Relaxed structures: Cmcm MgTi2O5(001) on P21/m V2O5(001)

4 cells of MgTi2O5(001) on 3 of V2O5(001), with [100] along [010]; the film is strained by −3.4% and −4.9% in the plane and +3.9% along its normal. The learned potential PET-MAD placed the film on the substrate, for up to three pairs of terminations. DFT then relaxed up to 6 Å on each side of the interface, with the rest of the substrate held and the rest of the film rigid, and the same atoms of each slab alone.

The interface (16 Mg, 170 O, 32 Ti and 36 V atoms), relaxed in r2SCAN+rVV10:
254
Lattice="3.549 0 0 0 18.7446 0 0 0 56" pbc="T T F"
O 2.665 1.88 7.009
O 2.665 8.128 7.009
O 2.665 14.377 7.009
O 2.66 5.883 8.391
O 2.66 12.131 8.391
O 2.66 18.38 8.391
V 2.663 1.484 8.513
V 2.663 7.732 8.513
V 2.663 13.981 8.513
O 0.885 1.509 9.125
O 0.885 7.757 9.125
O 0.885 14.005 9.125
O 2.659 3.382 9.255
O 2.659 9.631 9.255
O 2.659 15.879 9.255
V 2.659 4.907 9.811
V 2.659 11.155 9.811
V 2.659 17.404 9.811
O 0.885 5.21 10.272
O 0.885 11.458 10.272
O 0.885 17.706 10.272
O 2.659 0.82 10.754
O 2.659 7.068 10.754
O 2.659 13.316 10.754
V 0.884 1.134 11.199
V 0.884 7.382 11.199
V 0.884 13.63 11.199
O 0.885 2.663 11.728
O 0.885 8.911 11.728
O 0.885 15.16 11.728
O 2.659 4.529 11.9
O 2.659 10.778 11.9
O 2.659 17.026 11.9
V 0.884 4.567 12.504
V 0.884 10.815 12.504
V 0.884 17.063 12.504
O 0.887 0.152 12.63
O 0.887 6.4 12.63
O 0.887 12.648 12.63
O 2.662 1.953 14.001
O 0.887 4.147 14.011
O 2.662 8.201 14.001
O 0.887 10.395 14.011
O 2.662 14.449 14.001
O 0.887 16.643 14.011
O 2.662 5.948 15.382
O 2.662 12.196 15.382
O 2.662 18.444 15.382
V 2.662 1.554 15.526
V 2.662 7.802 15.526
V 2.662 14.05 15.526
O 0.887 1.559 16.126
O 0.887 7.808 16.126
O 0.887 14.056 16.126
O 2.662 3.425 16.28
O 2.662 9.673 16.28
O 2.662 15.922 16.28
V 2.662 4.974 16.812
V 2.662 11.222 16.812
V 2.662 17.471 16.812
O 0.887 5.287 17.283
O 0.887 11.535 17.283
O 0.887 17.783 17.283
O 2.662 0.85 17.726
O 2.662 7.098 17.726
O 2.662 13.346 17.726
V 0.887 1.163 18.197
V 0.887 7.411 18.197
V 0.887 13.659 18.197
O 0.887 2.712 18.728
O 0.887 8.96 18.728
O 0.887 15.208 18.728
O 2.662 4.577 18.883
O 2.662 10.826 18.883
O 2.662 17.074 18.883
V 0.887 4.583 19.483
V 0.887 10.831 19.483
V 0.887 17.079 19.483
O 0.887 0.189 19.627
O 0.887 6.437 19.627
O 0.887 12.685 19.627
O 2.662 1.99 20.997
O 0.887 4.184 21.008
O 2.662 8.238 20.997
O 0.887 10.432 21.008
O 2.662 14.486 20.997
O 0.887 16.68 21.008
O 2.679 5.987 22.402
O 2.621 12.249 22.355
O 2.706 18.534 22.411
V 2.681 1.643 22.524
V 2.667 7.857 22.507
V 2.646 14.112 22.508
O 0.893 7.852 23.096
O 0.866 14.104 23.103
O 0.921 1.647 23.159
O 2.638 9.729 23.241
O 2.675 15.993 23.248
O 2.694 3.501 23.308
V 2.691 5.045 23.832
V 2.607 11.274 23.761
V 2.708 17.524 23.8
O 0.915 5.34 24.329
O 0.829 11.579 24.253
O 0.941 17.837 24.289
O 2.675 7.17 24.718
O 2.631 13.389 24.708
O 2.701 0.966 24.795
V 0.894 7.498 25.159
V 0.865 13.693 25.163
V 0.925 1.265 25.254
O 0.864 9.049 25.668
O 0.897 15.232 25.685
O 2.565 10.897 25.831
O 2.738 17.128 25.838
O 0.922 2.766 25.901
O 2.705 4.676 25.961
V 0.709 10.882 26.422
V 1.013 17.134 26.426
V 0.95 4.724 26.547
O 0.921 6.581 26.615
O 0.829 12.72 26.607
O 0.934 0.215 26.662
O 0.521 10.401 27.927
O 1.159 16.571 27.899
O 1.008 4.566 28.126
Mg 1.438 6.164 29.746
O 1.501 2.273 29.834
O 3.217 6.949 29.764
Mg 3.275 1.581 29.932
Mg 3.387 10.997 29.854
O 1.615 11.786 29.858
Mg 1.417 15.702 29.904
O 3.188 16.375 29.965
O 3.292 9.532 31.113
O 3.258 0.163 31.212
O 1.486 4.844 31.152
O 1.483 14.257 31.196
Ti 3.243 7.783 31.471
Ti 1.495 3.124 31.579
Ti 1.564 12.512 31.59
O 3.269 2.631 31.745
O 1.468 7.299 31.691
Ti 3.221 17.177 31.661
O 3.34 11.995 31.764
O 1.446 16.7 31.845
O 1.49 1.467 33.023
O 3.252 6.141 32.971
O 1.537 10.808 33.002
Ti 3.262 0.932 33.111
Ti 1.479 5.624 33.061
Ti 3.308 10.269 33.056
Ti 1.473 14.974 33.111
O 3.244 15.509 33.068
O 1.489 3.918 33.491
O 3.267 8.57 33.46
O 1.542 13.271 33.527
O 3.229 17.989 33.566
Mg 1.492 2.59 34.93
O 1.486 6.363 34.936
Mg 3.261 7.269 34.918
O 3.291 11.023 34.943
Mg 1.516 11.925 34.936
O 3.267 1.702 34.961
O 1.48 15.738 34.973
Mg 3.255 16.621 34.954
O 1.494 3.906 36.378
O 3.268 8.592 36.378
O 1.494 13.278 36.378
O 3.268 17.964 36.378
Ti 3.269 0.924 36.816
Ti 1.494 5.61 36.816
Ti 3.269 10.296 36.816
Ti 1.494 14.982 36.816
O 1.494 1.46 36.873
O 3.268 6.146 36.873
O 1.494 10.833 36.873
O 3.268 15.519 36.873
O 3.268 2.588 38.198
O 1.493 7.274 38.198
O 3.268 11.96 38.198
O 1.493 16.646 38.198
Ti 1.493 3.122 38.261
Ti 3.268 7.809 38.261
Ti 1.493 12.495 38.261
Ti 3.268 17.181 38.261
O 3.267 0.142 38.694
O 1.493 4.828 38.694
O 3.267 9.514 38.694
O 1.493 14.201 38.694
Mg 3.268 1.474 40.128
O 1.494 2.357 40.127
Mg 1.493 6.161 40.128
O 3.268 7.043 40.127
Mg 3.268 10.847 40.128
O 1.494 11.729 40.127
Mg 1.493 15.533 40.128
O 3.268 16.415 40.127
O 3.268 0.14 41.561
O 1.494 4.826 41.561
O 3.268 9.512 41.561
O 1.494 14.199 41.561
Ti 1.492 3.121 41.993
Ti 3.267 7.807 41.993
Ti 1.492 12.494 41.993
Ti 3.267 17.18 41.993
O 3.268 2.587 42.055
O 1.493 7.273 42.055
O 3.268 11.959 42.055
O 1.493 16.645 42.055
Ti 3.268 0.922 43.44
O 1.494 1.459 43.379
Ti 1.494 5.609 43.44
O 3.268 6.146 43.379
Ti 3.268 10.295 43.44
O 1.494 10.832 43.379
Ti 1.494 14.981 43.44
O 3.268 15.518 43.379
O 1.495 3.904 43.877
O 3.269 8.59 43.877
O 1.495 13.276 43.877
O 3.269 17.962 43.877
O 3.268 1.669 45.315
Mg 1.494 2.54 45.273
O 1.494 6.355 45.315
Mg 3.269 7.226 45.273
O 3.268 11.041 45.315
Mg 1.494 11.912 45.273
O 1.494 15.727 45.315
Mg 3.269 16.598 45.273
O 1.495 3.911 46.713
O 3.269 8.597 46.713
O 1.495 13.284 46.713
O 3.269 17.97 46.713
O 1.494 1.482 47.203
O 3.268 6.168 47.203
O 1.494 10.855 47.203
O 3.268 15.541 47.203
Ti 3.269 0.958 47.272
Ti 1.494 5.644 47.272
Ti 3.269 10.33 47.272
Ti 1.494 15.017 47.272
Ti 1.493 3.151 48.435
Ti 3.268 7.837 48.435
Ti 1.493 12.524 48.435
Ti 3.268 17.21 48.435
O 3.268 2.593 48.693
O 1.493 7.279 48.693
O 3.268 11.965 48.693
O 1.493 16.651 48.693
O 3.269 0.113 48.998
O 1.494 4.799 48.998
O 3.269 9.486 48.998
O 1.494 14.172 48.998

The strained slab of Cmcm MgTi2O5(001) alone (16 Mg, 80 O and 32 Ti atoms), relaxed in r2SCAN+rVV10:
128
Lattice="3.549 0 0 0 18.7446 0 0 0 33.6" pbc="T T F"
O 1.502 2.324 7.213
O 3.277 7.011 7.212
O 1.502 11.697 7.213
O 3.277 16.383 7.213
Mg 3.277 1.631 7.344
Mg 1.502 6.317 7.343
Mg 3.277 11.004 7.344
Mg 1.502 15.69 7.344
O 3.277 0.167 8.563
O 1.502 4.853 8.563
O 3.277 9.539 8.562
O 1.502 14.225 8.564
Ti 1.502 3.135 8.989
Ti 3.277 7.821 8.988
Ti 1.502 12.507 8.989
Ti 3.277 17.193 8.989
O 3.277 2.633 9.143
O 1.503 7.319 9.143
O 3.277 12.005 9.143
O 1.502 16.691 9.144
O 1.502 1.455 10.403
O 3.277 6.141 10.402
O 1.502 10.827 10.402
O 3.277 15.514 10.403
Ti 3.277 0.93 10.497
Ti 1.502 5.616 10.496
Ti 3.277 10.302 10.496
Ti 1.502 14.988 10.496
O 1.502 3.911 10.898
O 3.277 8.597 10.898
O 1.502 13.283 10.899
O 3.277 17.969 10.899
O 3.277 1.687 12.345
Mg 1.502 2.582 12.332
O 1.502 6.373 12.344
Mg 3.277 7.268 12.332
O 3.277 11.059 12.344
Mg 1.502 11.954 12.332
O 1.502 15.745 12.345
Mg 3.277 16.64 12.332
O 1.503 3.913 13.774
O 3.277 8.6 13.774
O 1.503 13.286 13.774
O 3.277 17.972 13.774
Ti 3.277 0.931 14.212
Ti 1.503 5.617 14.212
Ti 3.277 10.303 14.212
Ti 1.503 14.99 14.212
O 1.502 1.468 14.27
O 3.277 6.154 14.27
O 1.502 10.84 14.27
O 3.277 15.526 14.27
O 3.276 2.595 15.595
O 1.502 7.282 15.595
O 3.276 11.968 15.595
O 1.502 16.654 15.595
Ti 1.502 3.13 15.657
Ti 3.276 7.816 15.657
Ti 1.502 12.502 15.657
Ti 3.276 17.188 15.657
O 3.276 0.149 16.09
O 1.502 4.836 16.09
O 3.276 9.522 16.09
O 1.502 14.208 16.09
Mg 3.276 1.482 17.524
O 1.502 2.364 17.523
Mg 1.502 6.168 17.524
O 3.277 7.05 17.523
Mg 3.276 10.854 17.524
O 1.502 11.736 17.523
Mg 1.502 15.54 17.524
O 3.277 16.423 17.523
O 3.277 0.148 18.957
O 1.502 4.834 18.957
O 3.277 9.52 18.957
O 1.502 14.206 18.957
Ti 1.501 3.129 19.389
Ti 3.275 7.815 19.389
Ti 1.501 12.501 19.389
Ti 3.275 17.187 19.389
O 3.276 2.594 19.451
O 1.502 7.28 19.451
O 3.276 11.967 19.451
O 1.502 16.653 19.451
Ti 3.277 0.93 20.837
O 1.502 1.467 20.776
Ti 1.503 5.616 20.837
O 3.277 6.153 20.776
Ti 3.277 10.302 20.837
O 1.502 10.839 20.776
Ti 1.503 14.988 20.837
O 3.277 15.525 20.776
O 1.503 3.911 21.273
O 3.278 8.598 21.273
O 1.503 13.284 21.273
O 3.278 17.97 21.273
O 3.277 1.676 22.712
Mg 1.503 2.547 22.669
O 1.503 6.362 22.712
Mg 3.277 7.233 22.669
O 3.277 11.048 22.712
Mg 1.503 11.919 22.669
O 1.503 15.735 22.712
Mg 3.277 16.606 22.669
O 1.503 3.919 24.109
O 3.278 8.605 24.109
O 1.503 13.291 24.109
O 3.278 17.977 24.109
O 1.503 1.49 24.599
O 3.277 6.176 24.599
O 1.503 10.862 24.599
O 3.277 15.548 24.599
Ti 3.278 0.966 24.669
Ti 1.503 5.652 24.669
Ti 3.278 10.338 24.669
Ti 1.503 15.024 24.669
Ti 1.502 3.159 25.832
Ti 3.276 7.845 25.832
Ti 1.502 12.531 25.832
Ti 3.276 17.217 25.832
O 3.277 2.6 26.089
O 1.502 7.287 26.089
O 3.277 11.973 26.089
O 1.502 16.659 26.089
O 3.277 0.121 26.394
O 1.503 4.807 26.394
O 3.277 9.493 26.394
O 1.503 14.179 26.394

The interface (16 Mg, 170 O, 32 Ti and 36 V atoms), relaxed in r2SCAN+rVV10:
254
Lattice="3.549 0 0 0 18.7446 0 0 0 56" pbc="T T F"
O 2.665 1.88 7.012
O 2.665 8.128 7.012
O 2.665 14.377 7.012
O 2.66 5.883 8.393
O 2.66 12.131 8.393
O 2.66 18.38 8.393
V 2.663 1.484 8.516
V 2.663 7.732 8.516
V 2.663 13.981 8.516
O 0.885 1.509 9.128
O 0.885 7.757 9.128
O 0.885 14.005 9.128
O 2.659 3.382 9.258
O 2.659 9.631 9.258
O 2.659 15.879 9.258
V 2.659 4.907 9.814
V 2.659 11.155 9.814
V 2.659 17.404 9.814
O 0.885 5.21 10.275
O 0.885 11.458 10.275
O 0.885 17.706 10.275
O 2.659 0.82 10.756
O 2.659 7.068 10.756
O 2.659 13.316 10.756
V 0.884 1.134 11.202
V 0.884 7.382 11.202
V 0.884 13.63 11.202
O 0.885 2.663 11.731
O 0.885 8.911 11.731
O 0.885 15.16 11.731
O 2.659 4.529 11.903
O 2.659 10.778 11.903
O 2.659 17.026 11.903
V 0.884 4.567 12.507
V 0.884 10.815 12.507
V 0.884 17.063 12.507
O 0.887 0.152 12.633
O 0.887 6.4 12.633
O 0.887 12.648 12.633
O 2.662 1.953 14.004
O 0.887 4.147 14.014
O 2.662 8.201 14.004
O 0.887 10.395 14.014
O 2.662 14.449 14.004
O 0.887 16.643 14.014
O 2.662 5.948 15.385
O 2.662 12.196 15.385
O 2.662 18.444 15.385
V 2.662 1.554 15.529
V 2.662 7.802 15.529
V 2.662 14.05 15.529
O 0.887 1.559 16.129
O 0.887 7.808 16.129
O 0.887 14.056 16.129
O 2.662 3.425 16.283
O 2.662 9.673 16.283
O 2.662 15.922 16.283
V 2.662 4.974 16.814
V 2.662 11.222 16.814
V 2.662 17.471 16.814
O 0.887 5.287 17.285
O 0.887 11.535 17.285
O 0.887 17.783 17.285
O 2.662 0.85 17.729
O 2.662 7.098 17.729
O 2.662 13.346 17.729
V 0.887 1.163 18.2
V 0.887 7.411 18.2
V 0.887 13.659 18.2
O 0.887 2.712 18.731
O 0.887 8.96 18.731
O 0.887 15.208 18.731
O 2.662 4.577 18.885
O 2.662 10.826 18.885
O 2.662 17.074 18.885
V 0.887 4.583 19.485
V 0.887 10.831 19.485
V 0.887 17.079 19.485
O 0.887 0.189 19.629
O 0.887 6.437 19.629
O 0.887 12.685 19.629
O 2.662 1.99 21
O 0.887 4.184 21.01
O 2.662 8.238 21
O 0.887 10.432 21.01
O 2.662 14.486 21
O 0.887 16.68 21.01
O 2.635 6.018 22.376
O 2.709 12.247 22.363
O 2.621 18.491 22.372
V 2.646 1.604 22.511
V 2.655 7.862 22.517
V 2.678 14.094 22.509
O 0.856 1.602 23.112
O 0.878 7.882 23.13
O 0.913 14.112 23.102
O 2.622 3.485 23.248
O 2.687 9.744 23.272
O 2.655 15.983 23.261
V 2.615 5.022 23.784
V 2.723 11.284 23.792
V 2.621 17.519 23.789
O 0.843 5.345 24.247
O 0.953 11.597 24.262
O 0.841 17.82 24.28
O 2.627 0.881 24.728
O 2.646 7.194 24.745
O 2.696 13.413 24.709
V 0.854 1.176 25.199
V 0.883 7.49 25.221
V 0.916 13.716 25.179
O 0.851 2.718 25.711
O 0.885 15.261 25.705
O 2.59 4.624 25.822
O 0.915 9.012 25.815
O 2.774 10.904 25.865
O 2.59 17.114 25.875
V 0.766 4.635 26.428
V 1.102 10.91 26.494
V 0.735 17.109 26.475
O 0.847 0.208 26.637
O 0.851 6.489 26.625
O 0.939 12.768 26.606
O 0.647 4.148 27.896
O 1.315 10.608 28.012
O 0.614 16.625 27.971
O 0.173 9.01 29.838
O 1.976 13.697 29.808
O 0.227 18.432 29.844
O 2.138 4.335 29.901
O 0.276 2.145 30.184
O 1.992 6.811 30.153
O 0.157 11.503 30.218
O 2.068 16.191 30.189
Ti 0.289 16.755 30.318
Ti 0.216 7.369 30.41
Ti 1.934 12.061 30.39
Ti 2.049 2.683 30.451
Ti 0.265 0.462 31.591
Ti 2.019 5.17 31.601
Ti 0.176 9.859 31.569
O 1.952 10.362 31.648
Ti 2.032 14.55 31.551
O 0.258 15.062 31.607
O 2.039 0.994 31.662
O 0.244 5.69 31.661
O 0.203 8.122 32.128
O 1.974 12.816 32.11
O 0.308 17.479 32.096
O 1.992 3.438 32.167
O 0.246 1.188 33.538
O 2.016 5.889 33.539
O 0.207 10.568 33.528
O 2.024 15.246 33.515
Mg 0.249 16.123 33.546
Mg 2.019 2.052 33.579
Mg 0.24 6.755 33.568
Mg 1.982 11.442 33.555
O 2.011 3.426 34.962
O 0.236 8.113 34.962
O 2.011 12.799 34.962
O 0.236 17.485 34.962
Ti 0.235 0.445 35.394
Ti 2.01 5.131 35.394
Ti 0.235 9.818 35.394
Ti 2.01 14.504 35.394
O 2.01 0.98 35.456
O 0.236 5.666 35.456
O 2.01 10.352 35.456
O 0.236 15.038 35.456
O 0.236 2.107 36.781
Ti 2.011 2.644 36.842
O 2.011 6.793 36.781
Ti 0.237 7.33 36.842
O 0.236 11.48 36.781
Ti 2.011 12.017 36.842
O 2.011 16.166 36.781
Ti 0.237 16.703 36.842
O 2.012 4.349 37.278
O 0.237 9.035 37.278
O 2.012 13.721 37.278
O 0.237 18.407 37.278
Mg 0.237 0.997 38.709
O 2.011 1.88 38.709
Mg 2.011 5.683 38.709
O 0.236 6.566 38.709
Mg 0.237 10.369 38.709
O 2.011 11.252 38.709
Mg 2.011 15.056 38.709
O 0.236 15.938 38.709
O 2.011 4.347 40.14
O 0.236 9.033 40.14
O 2.011 13.719 40.14
O 0.236 18.405 40.14
O 0.236 2.106 40.636
Ti 2.012 2.643 40.578
O 2.011 6.793 40.636
Ti 0.237 7.329 40.578
O 0.236 11.479 40.636
Ti 2.012 12.015 40.578
O 2.011 16.165 40.636
Ti 0.237 16.701 40.578
Ti 0.236 0.444 42.023
O 2.01 0.979 41.961
Ti 2.01 5.13 42.023
O 0.236 5.665 41.961
Ti 0.236 9.816 42.023
O 2.01 10.351 41.961
Ti 2.01 14.503 42.023
O 0.236 15.037 41.961
O 2.01 3.425 42.456
O 0.236 8.111 42.456
O 2.01 12.797 42.456
O 0.236 17.483 42.456
O 0.236 1.21 43.89
Mg 2.01 2.092 43.891
O 2.011 5.896 43.89
Mg 0.236 6.778 43.891
O 0.236 10.582 43.89
Mg 2.01 11.464 43.891
O 2.011 15.268 43.89
Mg 0.236 16.151 43.891
O 2.012 3.42 45.332
O 0.237 8.106 45.332
O 2.012 12.792 45.332
O 0.237 17.478 45.332
Ti 0.235 0.437 45.737
Ti 2.01 5.123 45.737
Ti 0.235 9.81 45.737
Ti 2.01 14.496 45.737
O 2.01 0.961 45.83
O 0.235 5.647 45.83
O 2.01 10.334 45.83
O 0.235 15.02 45.83
O 0.237 2.137 47.086
O 2.012 6.824 47.086
O 0.237 11.51 47.086
O 2.012 16.196 47.086
Ti 2.012 2.643 47.243
Ti 0.237 7.329 47.243
Ti 2.012 12.016 47.243
Ti 0.237 16.702 47.243
O 2.01 4.362 47.669
O 0.236 9.048 47.669
O 2.01 13.734 47.669
O 0.236 18.42 47.669
Mg 0.237 1.142 48.884
Mg 2.012 5.829 48.884
Mg 0.237 10.515 48.884
Mg 2.012 15.201 48.884
O 2.012 1.834 49.02
O 0.238 6.52 49.02
O 2.012 11.206 49.02
O 0.238 15.893 49.02

The strained slab of Cmcm MgTi2O5(001) alone (16 Mg, 80 O and 32 Ti atoms), relaxed in r2SCAN+rVV10:
128
Lattice="3.549 0 0 0 18.7446 0 0 0 33.6" pbc="T T F"
O 1.998 4.318 7.212
O 0.223 9.004 7.212
O 1.998 13.691 7.212
O 0.223 18.377 7.212
O 0.223 2.117 7.535
O 1.998 6.803 7.535
O 0.223 11.49 7.536
O 1.998 16.175 7.536
Ti 1.998 2.675 7.775
Ti 0.223 7.361 7.775
Ti 1.998 12.047 7.775
Ti 0.223 16.733 7.775
Ti 0.223 0.47 8.94
Ti 1.998 5.156 8.94
Ti 0.223 9.842 8.94
Ti 1.998 14.529 8.94
O 1.998 0.983 9.014
O 0.223 5.669 9.014
O 1.998 10.356 9.014
O 0.223 15.041 9.014
O 1.998 3.423 9.498
O 0.223 8.11 9.498
O 1.998 12.796 9.498
O 0.223 17.482 9.498
O 0.223 1.183 10.897
Mg 1.998 2.052 10.938
O 1.998 5.869 10.897
Mg 0.223 6.738 10.938
O 0.223 10.555 10.897
Mg 1.998 11.424 10.938
O 1.998 15.241 10.897
Mg 0.223 16.11 10.938
O 1.998 3.417 12.333
O 0.224 8.104 12.333
O 1.998 12.79 12.333
O 0.224 17.476 12.333
Ti 0.223 0.436 12.765
O 1.998 0.971 12.827
Ti 1.997 5.123 12.765
O 0.223 5.657 12.827
Ti 0.223 9.809 12.765
O 1.998 10.343 12.827
Ti 1.997 14.495 12.765
O 0.223 15.029 12.827
O 0.224 2.098 14.152
Ti 1.999 2.635 14.213
O 1.998 6.785 14.152
Ti 0.224 7.321 14.213
O 0.224 11.471 14.152
Ti 1.999 12.008 14.213
O 1.998 16.157 14.152
Ti 0.224 16.694 14.213
O 1.999 4.34 14.649
O 0.225 9.026 14.649
O 1.999 13.712 14.649
O 0.225 18.398 14.649
Mg 0.224 0.988 16.081
O 1.998 1.871 16.08
Mg 1.999 5.674 16.081
O 0.224 6.557 16.08
Mg 0.224 10.36 16.081
O 1.998 11.243 16.08
Mg 1.999 15.047 16.081
O 0.224 15.929 16.08
O 1.999 4.338 17.511
O 0.224 9.024 17.511
O 1.999 13.71 17.511
O 0.224 18.396 17.511
Ti 1.999 2.634 17.95
Ti 0.224 7.32 17.95
Ti 1.999 12.006 17.95
Ti 0.224 16.692 17.95
O 0.224 2.097 18.007
O 1.998 6.784 18.007
O 0.224 11.47 18.007
O 1.998 16.156 18.007
O 1.998 0.97 19.332
O 0.223 5.656 19.332
O 1.998 10.342 19.332
O 0.223 15.028 19.332
Ti 0.223 0.435 19.394
Ti 1.998 5.121 19.394
Ti 0.223 9.807 19.394
Ti 1.998 14.494 19.394
O 1.998 3.416 19.827
O 0.223 8.102 19.827
O 1.998 12.788 19.827
O 0.223 17.474 19.827
O 0.224 1.201 21.261
Mg 1.998 2.083 21.262
O 1.998 5.887 21.261
Mg 0.223 6.769 21.262
O 0.224 10.573 21.261
Mg 1.998 11.456 21.262
O 1.998 15.259 21.261
Mg 0.223 16.142 21.262
O 1.999 3.411 22.703
O 0.225 8.097 22.703
O 1.999 12.783 22.703
O 0.225 17.469 22.703
Ti 0.223 0.428 23.108
Ti 1.997 5.115 23.108
Ti 0.223 9.801 23.108
Ti 1.997 14.487 23.108
O 1.997 0.952 23.201
O 0.223 5.638 23.201
O 1.997 10.325 23.201
O 0.223 15.011 23.201
O 0.225 2.128 24.457
O 1.999 6.815 24.457
O 0.225 11.501 24.457
O 1.999 16.187 24.457
Ti 2 2.634 24.614
Ti 0.225 7.32 24.614
Ti 2 12.007 24.614
Ti 0.225 16.693 24.614
O 1.998 4.353 25.04
O 0.223 9.039 25.04
O 1.998 13.725 25.04
O 0.223 18.411 25.04
Mg 0.225 1.133 26.255
Mg 1.999 5.819 26.255
Mg 0.225 10.506 26.255
Mg 1.999 15.192 26.255
O 2 1.825 26.391
O 0.225 6.511 26.391
O 2 11.197 26.391
O 0.225 15.884 26.391
